Relaxed crystal structures

Y2P (R-3m), relaxed in r2SCAN+rVV10:
{"group": "R-3m", "cell": {"a": 3.913, "c": 18.638}, "sites": [["Y", "6c", 0, 0, 0.2488], ["P", "3a", 0, 0, 0]]}

YSi2 (P42/mmc), relaxed in r2SCAN+rVV10:
{"group": "P4_2/mmc", "cell": {"a": 3.946, "c": 14.672}, "sites": [["Y", "2d", 0, 0.5, 0.5], ["Y", "2e", 0, 0, 0.25], ["Si", "4i", 0, 0.5, 0.0825], ["Si", "4h", 0.5, 0.5, 0.1682]]}

Y2C2HCl (C2/m), relaxed in r2SCAN+rVV10:
{"group": "C2/m", "cell": {"a": 6.83, "b": 3.705, "c": 15.475, "beta": 93.23}, "sites": [["Y", "4i", 0.1924, 0, 0.0998], ["Y", "4i", 0.969, 0, 0.295], ["C", "4i", 0.4963, 0, 0.1749], ["C", "4i", 0.6596, 0, 0.2247], ["H", "4i", 0.8265, 0, 0.0435], ["Cl", "4i", 0.3256, 0, 0.405]]}

Y2C2HBr (Cm), relaxed in r2SCAN+rVV10:
{"group": "Cm", "cell": {"a": 6.882, "b": 3.689, "c": 8.096, "beta": 95.72}, "sites": [["Y", "2a", 0.8379, 0, 0.1853], ["Y", "2a", 0.1357, 0, 0.5555], ["C", "2a", 0.564, 0, 0.3298], ["C", "2a", 0.4184, 0, 0.4253], ["H", "2a", 0.1864, 0, 0.0885], ["Br", "2a", 0.8254, 0, 0.7993]]}

Y2C2HCl (Cm), relaxed in r2SCAN+rVV10:
{"group": "Cm", "cell": {"a": 6.822, "b": 3.675, "c": 7.781, "beta": 96.06}, "sites": [["Y", "2a", 0.8379, 0, 0.1853], ["Y", "2a", 0.135, 0, 0.5729], ["C", "2a", 0.5636, 0, 0.3366], ["C", "2a", 0.4178, 0, 0.4368], ["H", "2a", 0.1826, 0, 0.0853], ["Cl", "2a", 0.821, 0, 0.8043]]}

Y2C2HCl (Cm), relaxed in r2SCAN:
{"group": "Cm", "cell": {"a": 6.877, "b": 3.686, "c": 7.821, "beta": 96.11}, "sites": [["Y", "2a", 0.8379, 0, 0.1853], ["Y", "2a", 0.1395, 0, 0.5692], ["C", "2a", 0.5659, 0, 0.3353], ["C", "2a", 0.4208, 0, 0.4346], ["H", "2a", 0.1879, 0, 0.0847], ["Cl", "2a", 0.8236, 0, 0.8003]]}

Y2C2HCl (C2/m), relaxed in r2SCAN+rVV10:
{"group": "C2/m", "cell": {"a": 6.828, "b": 3.705, "c": 31.096, "beta": 95.86}, "sites": [["Y", "4i", 0.6489, 0, 0.0497], ["Y", "4i", 0.3382, 0, 0.1493], ["Y", "4i", 0.6318, 0, 0.2468], ["Y", "4i", 0.355, 0, 0.4519], ["C", "4i", 0.9274, 0, 0.0122], ["C", "4i", 0.0615, 0, 0.1868], ["C", "4i", 0.916, 0, 0.2117], ["C", "4i", 0.0731, 0, 0.4874], ["H", "4i", 0.3071, 0, 0.0776], ["H", "4i", 0.683, 0, 0.1212], ["Cl", "4i", 0.3151, 0, 0.3017], ["Cl", "4i", 0.6734, 0, 0.3969]]}
